Relaxed structures: amorphous Zn42In35Sn23 oxide

A learned potential made each cell by melting and quenching, and DFT then relaxed it at 0 K.

A cell of the glass, with its volume free (In14O56Sn9Zn17), relaxed in r2SCAN+rVV10:
96
Lattice="10.6187 0 0 0 10.6187 0 0 0 10.6187" pbc="T T T"
O 6.213 0.367 0.017
O 3.563 1.306 0.107
O 1.265 3.622 0.076
O 0.367 9.189 0.276
O 4.055 4.481 0.549
O 2.19 6.903 0.473
Zn 7.5 3.032 0.562
Zn 0.254 7.234 0.713
O 7.152 4.95 1
O 5.302 6.897 0.977
Zn 7.294 7.416 1.017
In 9.217 0.39 1.114
O 0.598 1.302 1.19
O 3.482 9.202 1.158
Zn 4.299 2.643 1.367
O 7.554 9.349 1.579
O 9.898 4.162 1.707
In 5.468 9.935 1.658
O 9.291 7.064 1.776
In 1.53 9.995 1.835
O 7.939 1.784 1.881
In 3.355 7.308 2.219
Sn 0.884 3.15 2.281
Zn 5.83 5.497 2.545
O 5.084 1.128 2.639
O 2.779 2.695 2.568
O 10.077 10.083 2.805
In 8.725 5.344 2.925
O 5.223 3.718 3.063
O 1.582 7.946 3.194
In 8.722 8.552 3.221
O 1.775 4.942 3.3
O 7.138 6.857 3.275
O 2.097 0.058 3.639
In 6.768 2.195 3.565
O 4.752 9.265 3.639
O 4.295 6.231 3.727
O 0.105 2.452 4
Sn 3.464 4.115 3.971
O 7.78 3.905 4.078
Sn 3.925 0.545 4.241
Zn 0.792 6.329 4.294
Zn 10.187 0.612 4.354
O 9.915 5.185 4.713
In 5.706 7.717 4.67
O 8.422 1.357 4.921
O 10.009 7.989 4.883
O 7.502 9.162 4.875
In 1.445 9.051 5.027
O 3.108 2.354 5.121
O 5.575 1.369 5.271
Sn 9.379 3.296 5.298
O 4.244 4.609 5.926
O 1.8 7.005 6.005
O 3.078 10.338 5.955
O 0.367 10.555 6.011
In 7.153 0.321 6.174
O 6.842 6.873 6.244
Sn 8.601 8.007 6.327
Zn 4.621 2.712 6.442
O 4.471 7.806 6.518
In 1.764 1.471 6.597
Zn 7.427 5.161 6.607
O 7.861 3.377 6.686
O 0.023 2.723 6.83
Sn 3.462 6.134 6.946
O 9.142 6.202 7.192
O 7.343 9.227 7.398
Zn 3.573 9.352 7.439
In 0.499 6.657 7.733
O 9.996 8.49 7.825
O 3.664 1.934 7.883
O 2.02 5.235 8.04
Zn 5.917 7.674 8.039
O 6.617 1.133 8.058
Zn 9.937 2.006 8.473
Zn 7.268 3.059 8.476
O 2.023 8.57 8.528
O 1.084 0.951 8.66
O 6.936 5.199 8.691
O 4.376 6.387 8.854
O 4.733 9.565 8.926
Sn 0.378 9.726 8.966
Zn 8.484 6.352 9.099
Sn 4.912 1.152 9.275
In 7.359 9.874 9.36
O 9.252 0.167 9.549
O 7.256 7.768 9.647
O 8.874 3.012 9.68
O 10.327 6.139 9.722
O 5.866 3.029 9.914
Zn 3.403 8.344 9.997
In 2.471 5.148 10.065
Sn 5.632 5.249 10.218
Zn 1.812 1.813 10.266
Zn 10.045 4.337 10.411

A cell of the glass, with its volume free (In14O58Sn10Zn17), relaxed in r2SCAN+rVV10:
99
Lattice="10.7252 0 0 0 10.7252 0 0 0 10.7252" pbc="T T T"
O 1.185 5.536 0.142
Sn 3.001 0.922 0.189
Zn 7.813 4.727 0.218
O 3.819 7.381 0.197
O 1.891 2.591 0.731
O 8.959 6.202 0.684
O 1.504 10.415 0.91
O 7.478 2.121 0.999
In 5.293 8.654 1.055
O 3.999 4.688 1.159
Zn 0.343 8.56 1.237
O 9.639 0.645 1.387
Zn 2.625 6.246 1.389
O 9.055 8.617 1.54
In 10.546 4.886 1.605
O 6.376 7.01 1.582
O 6.52 10.398 1.605
O 3.994 1.522 1.903
O 7.273 4.562 2.108
O 1.697 7.74 2.198
Sn 2.968 3.256 2.359
Sn 8.179 6.916 2.49
Sn 8.336 10.255 2.506
In 5.387 5.344 2.632
In 0.665 0.519 2.671
O 9.915 3.137 2.809
O 1.735 4.81 2.756
Sn 7.944 2.876 2.866
In 5.284 0.504 3.143
O 4.684 9.153 3.101
O 9.762 6.006 3.236
O 3.966 6.654 3.533
O 7.373 1.083 3.749
O 1.696 2.139 3.656
O 4.516 3.655 3.687
Sn 2.816 8.385 3.719
O 7.678 8.674 3.732
O 2.001 10.171 3.881
O 9.829 10.327 3.86
O 6.847 6.166 4.113
Zn 5.845 7.906 4.228
Zn 2.422 5.622 4.402
Zn 0.064 2.99 4.612
O 7.69 3.484 4.832
Zn 2.648 0.987 4.932
Zn 10.631 6.243 4.913
O 4.604 0.796 5.044
O 1.424 7.393 4.976
In 8.966 9.122 5.416
O 0.807 4.553 5.49
In 4.741 3.6 5.725
O 3.606 8.527 5.674
Sn 7.703 5.311 5.79
O 9.018 6.836 5.85
In 7.821 1.553 5.999
O 9.917 1.83 5.977
Zn 4.988 9.867 5.964
O 3.391 5.435 6.087
O 6.149 8.122 6.151
O 2.037 0.282 6.62
In 1.724 8.89 6.553
O 7.634 10.254 6.606
O 3.047 2.8 6.66
O 5.937 5.073 6.701
Zn 4.645 6.83 6.674
O 5.932 2.225 6.862
O 10.416 9.059 6.88
Sn 1.939 4.549 7.193
O 8.454 4.282 7.42
In 0.464 1.315 7.564
Zn 9.852 7.349 7.667
In 3.823 1.207 7.833
O 4.978 10.14 7.918
O 0.438 5.919 7.987
Sn 6.697 8.813 8.023
O 0.828 3.262 8.349
In 6.695 3.482 8.315
O 5.12 7.425 8.513
O 8.152 7.509 8.504
Zn 9.952 4.432 8.599
O 2.084 8.458 8.576
O 3.075 4.849 8.861
O 2.163 0.682 9.115
O 7.593 1.714 9.111
O 10.166 0.624 9.229
Zn 3.841 8.822 9.191
Zn 1.219 6.949 9.522
Zn 0.829 9.955 9.637
O 4.542 1.896 9.733
O 6.321 4.708 9.839
In 4.623 5.789 9.879
O 6.956 9.418 9.946
Zn 1.869 3.866 10.043
O 10.622 8.317 10.089
In 6.165 0.67 10.331
Zn 8.665 8.031 10.32
Sn 9.107 1.739 10.482
O 9.564 3.704 10.456
O 4.322 10.118 10.669

A cell of the glass, with its volume free (In14O56Sn9Zn17), relaxed in r2SCAN+rVV10:
96
Lattice="10.6975 0 0 0 10.6975 0 0 0 10.6975" pbc="T T T"
O 4.498 10.614 0.033
O 2.189 8.385 0.081
Zn 1.357 6.664 0.344
O 0.073 3.574 0.413
In 5.585 4.007 0.402
O 8.09 8.314 0.457
O 7.2 5.29 0.659
Zn 3.965 8.74 0.679
Zn 0.534 9.427 0.679
In 7.146 1.293 0.867
In 2.192 3.85 0.914
Sn 9.113 4.726 0.923
Zn 6.509 7.036 1.041
In 10.446 1.753 1.491
O 8.407 2.93 1.537
O 8.927 0.32 1.604
O 4.08 4.452 1.725
Zn 3.95 0.841 1.754
O 2.152 1.876 1.798
O 5.457 2.221 1.792
O 6.545 10.043 1.95
O 1.704 5.704 1.989
O 4.736 7.397 1.973
O 10.497 8.375 2.16
Sn 8.606 9.165 2.295
O 3.684 9.757 2.625
O 9.379 5.374 2.803
O 7.227 7.756 2.932
In 3.49 6.115 3.13
Zn 0.361 6.483 3.212
Sn 5.439 8.836 3.325
O 10.595 2.601 3.419
Sn 5.315 3.171 3.59
In 8.657 3.395 3.772
O 6.775 4.684 3.82
Zn 7.921 6.255 3.826
In 1.859 1.8 3.858
Zn 2.264 9.277 3.884
O 4.009 1.72 4.139
O 7.02 2.131 4.103
O 2.032 7.394 4.253
O 8.725 9.724 4.277
O 0.949 10.635 4.298
O 4.119 4.574 4.441
Zn 7.401 0.388 4.677
O 4.781 7.365 4.661
O 5.797 10.002 4.898
O 0.522 5.49 4.952
Zn 5.548 5.665 5.244
O 8.52 6.739 5.584
Zn 4.485 0.64 5.675
O 3.067 9.924 5.705
O 9.2 3.691 5.838
O 1.69 2.02 5.926
In 9.256 8.656 5.936
In 0.675 3.797 6.134
Sn 1.449 6.75 6.21
Zn 4.268 8.498 6.233
Sn 1.297 0.034 6.33
O 0.579 8.631 6.506
O 7.628 0.803 6.609
O 2.316 4.946 6.868
O 6.354 5.219 6.872
Sn 8.463 5.327 7.053
In 9.056 2.119 7.33
O 5.873 8.341 7.268
O 10.288 0.431 7.372
O 5.029 0.224 7.527
O 2.911 7.512 7.459
O 4.412 2.871 7.609
O 10.415 5.943 7.589
Sn 6.799 10.075 7.723
O 8.513 8.979 7.835
O 0.229 3.053 8.147
Zn 6.185 3.487 8.094
O 2.205 0.14 8.251
O 8.101 3.657 8.292
Sn 3.234 4.249 8.473
In 5.81 6.72 8.507
O 7.816 6.284 8.712
In 1.953 8.824 8.728
In 4.274 1.253 9.129
Zn 1.145 1.619 9.149
Zn 0.204 4.742 9.139
Zn 9.584 10.423 9.13
O 4.897 5.024 9.315
In 9.113 7.568 9.481
O 0.007 8.823 9.502
O 7.573 0.046 9.57
O 2.776 2.676 9.784
O 2.037 5.225 9.812
O 6.064 2.361 9.918
O 5.463 7.92 10.186
O 0.237 0.547 10.514
O 10.162 6.071 10.549
Zn 6.44 9.509 10.666

A cell of the glass, with its volume free (In14O56Sn9Zn17), relaxed in r2SCAN+rVV10:
96
Lattice="10.7387 0 0 0 10.7387 0 0 0 10.7387" pbc="T T T"
Zn 8.545 9.813 0.032
O 7.562 6.473 0.107
O 0.59 2.798 0.187
O 3.634 1.597 0.316
O 1.488 10.272 0.371
O 7.241 1.322 0.571
O 9.756 0.361 0.891
O 6.938 8.99 0.984
O 9.845 8.479 1.07
In 2.592 3.324 1.195
Sn 5.56 2.228 1.272
In 3.191 6.639 1.302
Sn 3.318 10.468 1.285
O 9.869 5.587 1.601
In 10.491 3.682 1.938
In 8.366 7.254 1.926
Zn 0.372 9.746 2.081
O 3.795 8.557 2.237
O 5.01 0.427 2.25
In 8.401 0.937 2.346
O 4.388 3.524 2.293
O 2.004 5.388 2.388
In 5.835 9.051 2.797
O 2.191 0.037 2.927
O 1.418 2.866 2.911
O 6.793 2.436 3.034
Zn 0.414 6.431 3.097
O 6.704 7.206 3.205
O 9.433 2.606 3.345
O 1.116 8.245 3.395
O 7.367 10.337 3.528
O 10.127 10.615 3.687
O 9.262 7.257 3.936
Zn 5.089 4.063 4.059
In 5.694 0.917 4.304
In 0.954 1.253 4.334
Zn 2.138 4.288 4.255
In 2.879 9.191 4.287
Zn 10.351 8.785 4.535
Sn 7.962 3.152 4.612
O 6.965 4.862 4.724
O 4.931 9.748 4.718
O 0.667 5.553 4.924
O 3.747 5.056 5.008
Sn 7.575 6.898 5.042
Zn 8.628 10.516 5.176
O 4.934 2.522 5.255
O 7.541 1.403 5.507
O 1.421 2.868 5.609
O 1.94 10.604 5.589
O 5.782 7.335 5.799
O 3.045 7.71 5.769
Zn 1.312 7.01 5.922
O 7.906 8.91 6.085
Zn 0.072 4.256 6.205
O 9.044 3.567 6.275
O 10.073 0.504 6.418
Sn 4.291 6.246 6.464
O 0.11 8.455 6.456
In 5.847 9.293 6.67
O 8.435 6.362 6.82
Zn 5.453 2.213 7.069
Zn 8.766 1.683 7.266
Sn 0.917 10.251 7.263
Zn 2.191 2.807 7.367
O 5.239 0.298 7.54
In 7.627 4.638 7.632
O 5.553 5.149 7.687
In 9.205 8.103 7.785
O 7.109 2.623 7.958
O 0.945 4.275 7.996
O 3.082 6.359 8.113
O 2.632 9.516 8.121
O 3.885 2.704 8.26
O 5.335 8.112 8.367
O 1.563 1.164 8.498
In 3.702 0.608 8.925
O 10.547 9.784 8.972
O 9.5 1.745 9.118
O 10.454 6.848 9.114
Zn 10.429 3.48 9.157
Zn 1.473 5.763 9.182
Sn 3.479 8.098 9.209
O 7.876 8.932 9.165
O 8.713 4.308 9.43
In 4.515 4.481 9.367
Zn 7.64 2.584 9.861
Sn 0.26 0.826 10.102
Sn 6.4 7.905 10.113
Zn 9.312 5.884 10.334
Zn 0.345 8.373 10.299
O 4.212 9.736 10.33
O 5.918 3.526 10.527
O 2.804 4.813 10.495
O 2.032 7.471 10.474
O 4.691 6.872 10.555

A cell of the glass, with its volume free (In14O58Sn10Zn17), relaxed in r2SCAN+rVV10:
99
Lattice="10.7859 0 0 0 10.7859 0 0 0 10.7859" pbc="T T T"
O 1.616 7.031 0.002
O 0.716 1.516 0.054
Sn 8.478 7.312 0.127
Zn 10.345 4.536 0.397
O 1.559 9.631 0.415
Zn 7.331 1.445 0.522
Sn 3.121 5.734 0.594
O 1.506 4.405 0.92
Zn 6.388 4.615 0.917
O 5.834 0.138 0.974
O 3.514 1.791 1.097
O 7.367 8.703 1.056
O 7.78 5.854 1.354
In 1.959 0.543 1.608
O 6.681 2.814 1.768
O 9.78 7.669 1.781
O 4.648 4.933 1.851
In 1.105 8.036 1.876
O 9.637 10.537 1.92
O 9.907 4.414 2.273
O 2.407 6.489 2.515
In 4.493 2.865 2.631
Zn 5.387 10.194 2.62
Sn 8.439 9.042 2.721
O 0.842 1.778 2.902
Sn 8.775 5.84 3.148
O 1.428 9.802 3.069
In 0.964 4.762 3.218
Zn 7.535 2.694 3.505
O 7.106 10.375 3.548
Zn 3.871 5.737 3.584
Sn 10.497 0.361 3.715
O 2.864 3.933 3.684
O 7.681 7.444 3.746
O 4.593 8.983 3.796
O 3.68 1.116 3.936
O 10.514 6.36 4.034
O 5.714 2.999 4.387
O 8.841 1.538 4.532
O 7.981 4.46 4.485
O 9.484 9.566 4.495
In 2.949 9.954 4.632
In 1.901 2.276 4.676
Zn 5.969 7.891 4.742
O 4.973 6.234 5.001
O 0.317 3.578 5.078
O 0.938 0.381 5.371
Sn 7.875 10.593 5.394
Zn 9.266 3.351 5.671
In 6.177 4.715 5.726
O 1.979 8.532 5.738
In 4.741 1.817 5.854
Zn 10.503 6.562 5.914
O 1.585 5.855 6.207
O 6.905 8.931 6.172
O 6.496 0.823 6.536
O 2.784 2.492 6.5
O 3.745 10.764 6.547
Zn 0.781 4.268 6.896
Sn 2.854 7.163 6.942
In 0.432 9.652 6.854
O 9.689 4.996 6.99
O 8.982 10.603 7.12
O 5.333 3.402 7.154
O 10.053 7.932 7.17
O 7.015 5.774 7.382
O 4.716 7.836 7.454
O 8.623 2.695 7.559
In 5.219 9.8 7.59
Zn 2.442 0.939 7.784
Zn 3.24 3.819 7.794
O 3.798 5.611 7.858
In 8.223 8.559 7.893
Sn 7.658 1.038 8.283
O 1.79 8.188 8.345
O 0.694 0.317 8.361
Sn 8.422 4.721 8.549
O 1.193 3.488 8.599
Sn 5.468 6.364 8.782
O 6.912 10.009 8.803
O 3.567 1.865 9.048
In 10.419 2.128 8.995
Zn 5.298 3.307 9.138
Zn 0.271 7.326 9.201
O 7.065 7.519 9.407
O 6.338 1.793 9.598
O 4.339 9.793 9.609
O 6.564 4.79 9.719
O 9.612 6.054 9.772
O 9.605 8.683 9.792
O 8.841 0.871 9.976
O 9.231 3.547 9.989
Zn 2.869 8.567 9.971
O 3.807 4.288 10.103
Zn 4.589 0.823 10.367
In 2.279 2.888 10.429
O 4.39 7.057 10.414
Zn 6.054 9.289 10.53
In 10.428 10.412 10.609

A cell of the glass, with its volume free (In16O60Sn9Zn18), relaxed in r2SCAN+rVV10:
103
Lattice="10.9884 0 0 0 10.9884 0 0 0 10.9884" pbc="T T T"
O 2.054 8.798 0.179
O 10.577 10.11 0.394
O 1.587 1.709 0.486
O 8.319 6.521 0.538
O 5.532 6.199 0.615
O 4.241 3.692 0.691
O 5.449 1.388 0.868
O 7.547 3.641 0.945
Sn 1.351 6.976 1.028
In 9.48 8.286 1.003
In 6.466 10.645 0.956
In 0.627 3.613 1.102
O 5.073 9.224 1.206
O 10.003 2.24 1.34
In 3.501 1.896 1.653
Zn 1.237 10.046 1.659
Zn 7.3 5.385 1.817
O 0.132 5.527 1.793
Zn 3.601 4.972 1.996
In 5.026 7.514 2.246
Sn 8.25 2.349 2.302
O 2.98 6.879 2.306
O 0.414 8.303 2.329
O 7.764 0.422 2.357
O 2.238 3.543 2.388
O 2.703 0.035 2.461
O 8.569 8.459 2.807
O 8.781 5.197 3.287
O 6.432 6.403 3.292
Zn 8.573 10.202 3.581
O 6.853 3.034 3.726
Zn 10.717 5.317 3.684
O 4.115 4.776 3.886
O 9.389 2.413 4.035
O 10.425 10.626 3.952
O 3.878 2.064 4.06
Zn 2.615 7.326 4.243
O 4.563 8.007 4.235
Zn 0.131 8.825 4.203
O 1.301 1.922 4.254
In 8.222 7.072 4.307
Sn 2.817 0.285 4.443
Sn 2.506 3.634 4.377
O 1.467 5.466 4.46
O 2.017 9.235 4.732
Sn 8.311 3.962 4.896
O 4.88 10.922 4.982
Sn 10.642 1.245 5.137
In 5.257 5.944 5.119
O 7.357 9.075 5.053
In 5.635 2.161 5.274
O 10.047 4.726 5.519
O 9.964 7.947 5.609
Sn 5.422 9.097 5.625
O 7.424 5.627 5.732
O 3.07 6.726 6.11
O 1.742 0.397 6.233
O 9.173 0.375 6.268
O 7.468 2.757 6.377
O 2.466 3.618 6.408
O 5.284 4.262 6.423
Zn 1.64 5.479 6.418
In 8.686 9.422 6.621
O 5.603 7.359 6.748
Zn 2 9.561 6.704
O 10.706 2.341 6.937
O 4.01 9.44 7.115
O 4.72 1.727 7.19
Zn 10.314 4.244 7.326
Zn 10.791 7.432 7.388
Zn 1.457 1.786 7.592
In 6.999 4.799 7.73
In 8.741 1.834 7.771
Sn 4.041 3.569 7.828
Sn 3.799 7.417 7.833
O 6.995 10.172 7.832
O 0.443 5.699 7.924
O 1.694 8.256 8.052
In 5.105 10.946 8.154
O 9.787 8.937 8.35
O 8.766 3.9 8.482
O 3.478 5.488 8.549
O 7.817 6.388 8.844
O 2.491 2.863 8.918
O 0.883 0.341 9.097
O 5.614 3.888 9.175
Zn 8.371 10.043 9.328
Zn 1.561 4.793 9.368
O 4.768 7.964 9.492
O 8.761 0.918 9.602
In 0.594 9.224 9.631
O 4.022 10.947 9.848
Zn 2.559 1.143 9.924
In 9.385 5.431 10.077
O 10.907 3.997 10.154
In 6.685 7.365 10.275
Zn 4.242 5.286 10.421
O 10.805 7.31 10.562
In 10.572 1.122 10.67
Zn 3.847 9.21 10.707
O 7.648 9.209 10.888
Zn 5.952 3.083 10.981
O 2.319 5.565 10.986
